Relaxed structures from a DFT study of aniline adsorbed on GaN(0001), with NH2 on three in four of the top Ga atoms and NH3 on the rest

They can include metastable forms and reference structures, such as a clean host or a free molecule. Learned potentials proposed many of the starting structures, and made any amorphous part.

A slab (C6Ga48H43N61), relaxed in r2SCAN+rVV10 with the first 57 atoms held:
158
Lattice="11.0056 0 0 -5.5028 9.5311 0 0 0 33" pbc="T T F"
H 1.828 0.011 5
H -0.904 1.588 5
H 1.828 3.165 5
H 7.331 3.188 5
H 4.598 4.766 5
H 7.33 6.342 5
H 1.827 6.365 5
H -0.904 7.942 5
H 1.828 9.52 5
N 7.339 0.003 6.02
N 4.586 1.588 5.954
N 10.085 1.588 6.02
N 1.836 3.18 6.02
N 7.339 3.174 6.02
N -0.917 4.766 5.954
N 4.582 4.766 6.02
N -3.667 6.357 6.02
N 1.836 6.351 6.02
N -0.921 7.942 6.02
N 4.586 7.943 5.954
N -3.667 9.528 6.02
Ga 3.708 0.068 6.603
Ga 0.917 1.588 6.64
Ga 6.341 1.589 6.604
Ga 3.708 3.109 6.603
Ga -1.795 3.245 6.604
Ga 0.839 4.766 6.603
Ga 6.42 4.766 6.64
Ga -1.795 6.286 6.603
Ga 3.708 6.422 6.603
Ga 0.917 7.943 6.64
Ga 6.342 7.943 6.603
Ga 3.708 9.463 6.604
N 3.668 0 8.56
N 9.171 0 8.56
N 0.917 1.589 8.56
N 6.42 1.589 8.56
N -1.834 3.177 8.56
N 3.668 3.177 8.56
N 0.917 4.766 8.56
N 6.42 4.766 8.56
N -1.834 6.354 8.56
N 3.668 6.354 8.56
N -4.586 7.943 8.56
N 0.917 7.943 8.56
Ga 1.834 0 9.198
Ga 7.337 0 9.198
Ga -0.917 1.589 9.198
Ga 4.586 1.589 9.198
Ga 1.834 3.177 9.198
Ga 7.337 3.177 9.198
Ga -0.917 4.766 9.198
Ga 4.586 4.766 9.198
Ga -3.668 6.354 9.198
Ga 1.834 6.354 9.198
Ga -0.917 7.943 9.198
Ga 4.586 7.943 9.198
N 1.833 0.004 11.143
N -0.913 1.587 11.138
N 4.585 1.589 11.145
N 1.829 3.173 11.138
N 7.336 3.184 11.138
N -0.919 4.766 11.146
N 4.591 4.765 11.137
N 1.831 6.36 11.136
N 7.332 6.354 11.143
N -0.916 7.941 11.143
N 4.586 7.944 11.147
N 1.829 9.53 11.137
Ga 9.164 0.005 11.781
Ga 0.915 1.588 11.805
Ga 6.425 1.594 11.781
Ga 3.663 3.183 11.778
Ga 9.17 3.17 11.783
Ga 0.922 4.768 11.78
Ga 6.42 4.766 11.804
Ga 3.665 6.349 11.778
Ga -1.842 6.355 11.788
Ga -4.582 7.947 11.79
Ga 0.917 7.944 11.801
Ga -1.835 9.528 11.787
N 9.155 0.006 13.723
N 0.915 1.587 13.745
N 6.428 1.601 13.723
N 3.659 3.186 13.717
N 9.173 3.163 13.726
N 0.924 4.771 13.72
N 6.419 4.767 13.744
N -1.85 6.35 13.739
N 3.662 6.346 13.719
N 0.916 7.945 13.739
N -4.585 7.955 13.742
N -1.83 9.528 13.736
Ga 4.587 1.601 14.285
Ga -0.913 4.758 14.288
Ga 4.572 7.943 14.281
Ga 1.844 0.014 14.407
Ga 7.321 0.005 14.393
Ga 10.092 1.576 14.4
Ga 1.828 3.18 14.396
Ga 7.343 3.189 14.399
Ga 4.583 4.762 14.395
Ga 1.835 6.36 14.398
Ga 7.318 6.357 14.406
Ga -0.917 7.93 14.39
N 7.208 0.07 16.315
N 1.986 0.162 16.307
N 10.094 1.415 16.316
N 4.638 1.685 16.279
N 1.732 3.197 16.311
N 7.47 3.259 16.317
N -0.871 4.657 16.281
N 4.61 4.665 16.309
N 1.882 6.419 16.323
N 7.113 6.394 16.305
N -0.832 7.744 16.274
N 4.485 7.933 16.277
H 4.677 2.689 16.543
H -0.025 4.116 16.544
H 3.599 7.469 16.547
H 5.479 1.178 16.595
H 1.837 2.216 16.587
H -1.736 4.18 16.587
H 5.401 5.248 16.595
H 0.964 6.809 16.566
H 5.283 7.396 16.631
H 4.511 8.917 16.591
H 8.099 0.408 16.673
H 3.783 1.262 16.652
H -0.071 1.85 16.685
H 9.347 1.988 16.702
H 7.361 2.319 16.689
H 2.564 3.634 16.699
H 6.66 3.752 16.684
H 3.808 5.155 16.697
H 1.834 5.468 16.681
H -0.809 5.599 16.673
H -3.615 7.27 16.73
H -1.692 7.47 16.734
H 1.657 8.645 16.656
H -2.854 9.046 16.718
H 1.12 0.082 16.827
H 7.594 5.658 16.811
H -0.451 8.522 16.798
H 1.707 7.319 18.863
H 1.48 8.963 19.018
H -0.047 5.713 19.337
N 1.197 8.05 19.339
H -2.485 5.37 19.431
C -2.088 6.38 19.442
C -0.716 6.567 19.39
C -0.174 7.86 19.391
H 4.861 0.427 19.489
C -2.956 7.468 19.508
C -2.421 8.753 19.532
C -1.048 8.952 19.474
H 2.425 0.082 19.592
H -4.026 7.314 19.553

A slab (C6Ga48H43N61), relaxed in r2SCAN+rVV10 with the first 57 atoms held:
158
Lattice="11.0056 0 0 -5.5028 9.5311 0 0 0 33" pbc="T T F"
H 1.828 0.011 5
H -0.904 1.588 5
H 1.828 3.165 5
H 7.331 3.188 5
H 4.598 4.766 5
H 7.33 6.342 5
H 1.827 6.365 5
H -0.904 7.942 5
H 1.828 9.52 5
N 7.339 0.003 6.02
N 4.586 1.588 5.954
N 10.085 1.588 6.02
N 1.836 3.18 6.02
N 7.339 3.174 6.02
N -0.917 4.766 5.954
N 4.582 4.766 6.02
N -3.667 6.357 6.02
N 1.836 6.351 6.02
N -0.921 7.942 6.02
N 4.586 7.943 5.954
N -3.667 9.528 6.02
Ga 3.708 0.068 6.603
Ga 0.917 1.588 6.64
Ga 6.341 1.589 6.604
Ga 3.708 3.109 6.603
Ga -1.795 3.245 6.604
Ga 0.839 4.766 6.603
Ga 6.42 4.766 6.64
Ga -1.795 6.286 6.603
Ga 3.708 6.422 6.603
Ga 0.917 7.943 6.64
Ga 6.342 7.943 6.603
Ga 3.708 9.463 6.604
N 3.668 0 8.56
N 9.171 0 8.56
N 0.917 1.589 8.56
N 6.42 1.589 8.56
N -1.834 3.177 8.56
N 3.668 3.177 8.56
N 0.917 4.766 8.56
N 6.42 4.766 8.56
N -1.834 6.354 8.56
N 3.668 6.354 8.56
N -4.586 7.943 8.56
N 0.917 7.943 8.56
Ga 1.834 0 9.198
Ga 7.337 0 9.198
Ga -0.917 1.589 9.198
Ga 4.586 1.589 9.198
Ga 1.834 3.177 9.198
Ga 7.337 3.177 9.198
Ga -0.917 4.766 9.198
Ga 4.586 4.766 9.198
Ga -3.668 6.354 9.198
Ga 1.834 6.354 9.198
Ga -0.917 7.943 9.198
Ga 4.586 7.943 9.198
N 1.836 0.004 11.143
N -0.913 1.586 11.137
N 4.587 1.588 11.146
N 1.831 3.174 11.136
N 7.337 3.184 11.138
N -0.918 4.767 11.147
N 4.592 4.765 11.138
N 1.832 6.361 11.137
N 7.334 6.353 11.143
N -0.914 7.94 11.143
N 4.586 7.944 11.145
N 1.829 9.529 11.138
Ga 9.164 0.004 11.781
Ga 0.917 1.59 11.801
Ga 6.427 1.593 11.784
Ga 3.665 3.182 11.78
Ga 9.171 3.17 11.781
Ga 0.924 4.767 11.778
Ga 6.421 4.767 11.806
Ga 3.667 6.349 11.778
Ga -1.84 6.358 11.791
Ga -4.582 7.945 11.787
Ga 0.917 7.944 11.805
Ga -1.832 9.526 11.789
N 9.157 0.005 13.723
N 0.917 1.59 13.739
N 6.432 1.601 13.726
N 3.661 3.185 13.72
N 9.175 3.164 13.722
N 0.928 4.769 13.718
N 6.423 4.769 13.746
N 3.666 6.346 13.717
N -1.846 6.353 13.743
N 0.916 7.945 13.744
N -4.585 7.951 13.737
N -1.823 9.524 13.74
Ga 4.59 1.6 14.288
Ga -0.91 4.758 14.279
Ga 4.574 7.942 14.286
Ga 1.845 0.01 14.393
Ga 7.324 0.003 14.4
Ga 10.094 1.576 14.392
Ga 1.829 3.18 14.396
Ga 7.347 3.19 14.4
Ga 4.586 4.763 14.396
Ga 1.839 6.358 14.395
Ga 7.32 6.36 14.409
Ga -0.91 7.928 14.408
N 7.2 0.08 16.317
N 1.959 0.178 16.275
N 10.088 1.444 16.313
N 4.661 1.693 16.278
N 1.76 3.201 16.321
N 7.489 3.276 16.317
N -0.855 4.689 16.275
N 4.621 4.676 16.311
N 1.909 6.429 16.309
N 7.122 6.419 16.31
N -0.841 7.735 16.309
N 4.474 7.946 16.28
H 4.711 2.697 16.54
H -0.008 4.155 16.541
H 3.585 7.477 16.543
H 5.506 1.181 16.584
H 1.87 2.211 16.571
H -1.72 4.218 16.59
H 5.418 5.256 16.587
H -0.789 5.65 16.628
H 1.01 6.824 16.596
H 4.491 8.928 16.595
H 8.069 0.456 16.688
H 3.817 1.283 16.681
H -0.06 1.863 16.664
H 9.356 2.054 16.671
H 7.363 2.344 16.705
H 2.618 3.624 16.669
H 6.694 3.792 16.686
H 3.827 5.179 16.699
H 1.885 5.489 16.694
H -3.658 7.325 16.706
H 5.268 7.418 16.654
H -1.745 7.549 16.726
H 1.674 8.665 16.687
H -2.864 9.124 16.744
H 1.1 0.117 16.807
H 7.632 5.718 16.836
H -0.442 8.52 16.812
H 0.947 2.91 18.761
H -0.332 1.882 19.054
C 2.871 1.269 19.335
N 0.611 2.13 19.311
H 3.25 2.283 19.252
C 3.747 0.196 19.396
H 4.816 0.381 19.363
C 1.486 1.058 19.37
C -2.231 8.422 19.502
H 5.444 9.101 19.538
C -4.491 9.277 19.498
H -1.541 7.589 19.555
C -3.605 8.21 19.562
H -3.995 7.203 19.656

A slab (C6Ga48H43N61), relaxed in r2SCAN+rVV10 with the first 57 atoms held:
158
Lattice="11.0056 0 0 -5.5028 9.5311 0 0 0 33" pbc="T T F"
H 1.828 0.011 5
H -0.904 1.588 5
H 1.828 3.165 5
H 7.331 3.188 5
H 4.598 4.766 5
H 7.33 6.342 5
H 1.827 6.365 5
H -0.904 7.942 5
H 1.828 9.52 5
N 7.339 0.003 6.02
N 4.586 1.588 5.954
N 10.085 1.588 6.02
N 1.836 3.18 6.02
N 7.339 3.174 6.02
N -0.917 4.766 5.954
N 4.582 4.766 6.02
N -3.667 6.357 6.02
N 1.836 6.351 6.02
N -0.921 7.942 6.02
N 4.586 7.943 5.954
N -3.667 9.528 6.02
Ga 3.708 0.068 6.603
Ga 0.917 1.588 6.64
Ga 6.341 1.589 6.604
Ga 3.708 3.109 6.603
Ga -1.795 3.245 6.604
Ga 0.839 4.766 6.603
Ga 6.42 4.766 6.64
Ga -1.795 6.286 6.603
Ga 3.708 6.422 6.603
Ga 0.917 7.943 6.64
Ga 6.342 7.943 6.603
Ga 3.708 9.463 6.604
N 3.668 0 8.56
N 9.171 0 8.56
N 0.917 1.589 8.56
N 6.42 1.589 8.56
N -1.834 3.177 8.56
N 3.668 3.177 8.56
N 0.917 4.766 8.56
N 6.42 4.766 8.56
N -1.834 6.354 8.56
N 3.668 6.354 8.56
N -4.586 7.943 8.56
N 0.917 7.943 8.56
Ga 1.834 0 9.198
Ga 7.337 0 9.198
Ga -0.917 1.589 9.198
Ga 4.586 1.589 9.198
Ga 1.834 3.177 9.198
Ga 7.337 3.177 9.198
Ga -0.917 4.766 9.198
Ga 4.586 4.766 9.198
Ga -3.668 6.354 9.198
Ga 1.834 6.354 9.198
Ga -0.917 7.943 9.198
Ga 4.586 7.943 9.198
N 1.835 0.003 11.143
N -0.913 1.585 11.137
N 4.586 1.588 11.146
N 1.83 3.172 11.136
N 7.337 3.183 11.138
N -0.918 4.766 11.146
N 4.592 4.765 11.137
N 1.832 6.36 11.137
N 7.334 6.353 11.143
N -0.914 7.939 11.143
N 4.586 7.944 11.146
N 1.83 9.529 11.138
Ga 9.165 0.004 11.783
Ga 0.916 1.588 11.803
Ga 6.427 1.593 11.783
Ga 3.664 3.182 11.778
Ga 9.171 3.169 11.782
Ga 0.924 4.767 11.779
Ga 6.421 4.766 11.804
Ga 3.667 6.349 11.779
Ga -1.84 6.355 11.789
Ga -4.582 7.945 11.788
Ga 0.918 7.944 11.803
Ga -1.833 9.525 11.787
N 9.156 0.005 13.726
N 0.916 1.587 13.741
N 6.43 1.6 13.726
N 3.66 3.185 13.717
N 9.174 3.162 13.724
N 0.928 4.768 13.718
N 6.422 4.767 13.744
N -1.846 6.349 13.741
N 3.667 6.345 13.719
N 0.918 7.944 13.742
N -4.585 7.951 13.738
N -1.824 9.522 13.738
Ga 4.587 1.6 14.282
Ga -0.909 4.754 14.283
Ga 4.574 7.942 14.288
Ga 1.845 0.01 14.398
Ga 7.323 0.004 14.399
Ga -0.91 1.577 14.401
Ga 1.829 3.177 14.399
Ga 7.346 3.189 14.398
Ga 4.586 4.761 14.395
Ga 1.84 6.356 14.394
Ga 7.32 6.358 14.407
Ga -0.91 7.925 14.396
N 7.194 0.074 16.322
N 1.972 0.174 16.28
N 10.089 1.428 16.317
N 4.639 1.694 16.276
N 1.731 3.204 16.313
N 7.475 3.273 16.315
N -0.86 4.672 16.277
N 4.622 4.67 16.31
N 1.894 6.441 16.31
N 7.123 6.406 16.307
N -0.84 7.74 16.3
N 4.48 7.949 16.282
H 4.686 2.7 16.534
H -0.011 4.134 16.543
H 5.481 1.181 16.582
H 1.839 2.226 16.596
H -1.725 4.199 16.589
H 5.413 5.259 16.585
H -0.796 5.626 16.643
H 0.982 6.825 16.572
H 3.591 7.486 16.55
H 4.504 8.935 16.593
H 8.072 0.439 16.687
H 3.781 1.281 16.655
H -0.073 1.854 16.691
H 9.345 2.009 16.696
H 7.367 2.337 16.697
H 2.557 3.65 16.703
H 6.666 3.771 16.678
H 3.822 5.158 16.702
H 1.873 5.503 16.703
H -3.656 7.304 16.719
H 5.272 7.419 16.654
H -1.75 7.542 16.699
H 1.677 8.649 16.667
H -2.873 9.092 16.744
H 1.114 0.145 16.819
H 7.623 5.692 16.826
H -0.481 8.56 16.779
H 5.723 0.494 18.995
H 0.147 8.352 18.964
H -1.884 7.115 19.306
N -0.256 9.202 19.327
C -2.394 8.071 19.362
C -1.638 9.252 19.363
C 3.191 0.946 19.453
C 1.807 0.983 19.538
H 3.762 1.87 19.459
H 6.664 7.193 19.454
C -3.779 8.121 19.453
C -4.443 9.34 19.539
H 1.307 1.943 19.597
H 5.482 9.376 19.607

A slab (C6Ga48H43N61), relaxed in r2SCAN+rVV10 with the first 57 atoms held:
158
Lattice="11.0056 0 0 -5.5028 9.5311 0 0 0 33" pbc="T T F"
H 1.828 0.011 5
H -0.904 1.588 5
H 1.828 3.165 5
H 7.331 3.188 5
H 4.598 4.766 5
H 7.33 6.342 5
H 1.827 6.365 5
H -0.904 7.942 5
H 1.828 9.52 5
N 7.339 0.003 6.02
N 4.586 1.588 5.954
N 10.085 1.588 6.02
N 1.836 3.18 6.02
N 7.339 3.174 6.02
N -0.917 4.766 5.954
N 4.582 4.766 6.02
N -3.667 6.357 6.02
N 1.836 6.351 6.02
N -0.921 7.942 6.02
N 4.586 7.943 5.954
N -3.667 9.528 6.02
Ga 3.708 0.068 6.603
Ga 0.917 1.588 6.64
Ga 6.341 1.589 6.604
Ga 3.708 3.109 6.603
Ga -1.795 3.245 6.604
Ga 0.839 4.766 6.603
Ga 6.42 4.766 6.64
Ga -1.795 6.286 6.603
Ga 3.708 6.422 6.603
Ga 0.917 7.943 6.64
Ga 6.342 7.943 6.603
Ga 3.708 9.463 6.604
N 3.668 0 8.56
N 9.171 0 8.56
N 0.917 1.589 8.56
N 6.42 1.589 8.56
N -1.834 3.177 8.56
N 3.668 3.177 8.56
N 0.917 4.766 8.56
N 6.42 4.766 8.56
N -1.834 6.354 8.56
N 3.668 6.354 8.56
N -4.586 7.943 8.56
N 0.917 7.943 8.56
Ga 1.834 0 9.198
Ga 7.337 0 9.198
Ga -0.917 1.589 9.198
Ga 4.586 1.589 9.198
Ga 1.834 3.177 9.198
Ga 7.337 3.177 9.198
Ga -0.917 4.766 9.198
Ga 4.586 4.766 9.198
Ga -3.668 6.354 9.198
Ga 1.834 6.354 9.198
Ga -0.917 7.943 9.198
Ga 4.586 7.943 9.198
N 1.836 0.002 11.144
N -0.911 1.584 11.138
N 4.586 1.585 11.146
N 1.831 3.17 11.137
N 7.337 3.181 11.137
N -0.919 4.765 11.146
N 4.592 4.764 11.136
N 1.833 6.358 11.136
N 7.334 6.352 11.144
N -0.914 7.939 11.144
N 4.588 7.943 11.147
N 1.831 9.526 11.137
Ga 9.166 0.003 11.782
Ga 0.917 1.586 11.805
Ga 6.428 1.589 11.779
Ga 3.665 3.18 11.776
Ga 9.172 3.167 11.781
Ga 0.924 4.765 11.778
Ga 6.421 4.765 11.803
Ga 3.667 6.347 11.778
Ga -1.839 6.355 11.791
Ga -4.58 7.945 11.792
Ga 0.918 7.941 11.804
Ga -1.833 9.524 11.79
N 9.159 0.003 13.725
N 0.918 1.583 13.746
N 6.432 1.592 13.72
N 3.664 3.182 13.714
N 9.175 3.158 13.722
N 0.928 4.765 13.715
N 6.422 4.764 13.742
N -1.846 6.35 13.743
N 3.667 6.342 13.717
N 0.917 7.94 13.743
N -4.58 7.951 13.746
N -1.825 9.521 13.742
Ga 4.592 1.597 14.28
Ga -0.91 4.753 14.283
Ga 4.575 7.939 14.281
Ga 1.847 0.011 14.408
Ga 10.094 1.574 14.402
Ga 1.833 3.177 14.392
Ga 7.345 3.183 14.393
Ga 4.587 4.758 14.393
Ga 1.839 6.352 14.397
Ga 7.321 6.353 14.409
Ga -0.912 7.923 14.406
Ga 1.822 9.529 14.397
N 7.207 0.061 16.317
N 1.99 0.155 16.314
N 10.107 1.426 16.321
N 4.636 1.682 16.275
N 1.745 3.19 16.306
N 7.46 3.249 16.305
N -0.859 4.66 16.261
N 4.612 4.667 16.311
N 1.906 6.418 16.314
N 7.129 6.367 16.314
N -0.807 7.763 16.302
N 4.493 7.93 16.277
H 4.67 2.685 16.54
H -0.017 4.12 16.536
H 3.609 7.459 16.549
H 5.478 1.177 16.59
H 3.777 1.253 16.632
H 1.856 2.212 16.586
H -1.715 4.189 16.592
H 5.408 5.246 16.591
H 1.003 6.819 16.587
H 5.297 7.398 16.626
H 4.513 8.913 16.592
H 8.076 0.441 16.686
H -0.065 1.888 16.677
H 9.354 1.992 16.706
H 7.361 2.31 16.682
H 2.571 3.638 16.692
H 6.648 3.736 16.673
H 3.814 5.172 16.687
H 1.859 5.476 16.695
H -0.787 5.598 16.658
H -3.541 7.217 16.749
H 1.699 8.638 16.67
H -2.889 8.996 16.714
H 1.107 0.096 16.811
H 7.607 5.599 16.777
H -1.655 7.529 16.802
H -0.383 8.554 16.775
N -2.388 7.367 19.184
H 7.429 4.995 19.312
C -1.75 6.132 19.328
H 0.236 6.966 19.316
H 8.562 2.812 19.431
C -1.85 3.719 19.423
C 0.278 4.821 19.429
H 1.362 4.78 19.439
C -2.492 4.948 19.357
C -0.352 6.055 19.363
H 0.035 2.683 19.494
C -0.463 3.644 19.46
H -3.341 7.383 19.515
H -1.862 8.152 19.537
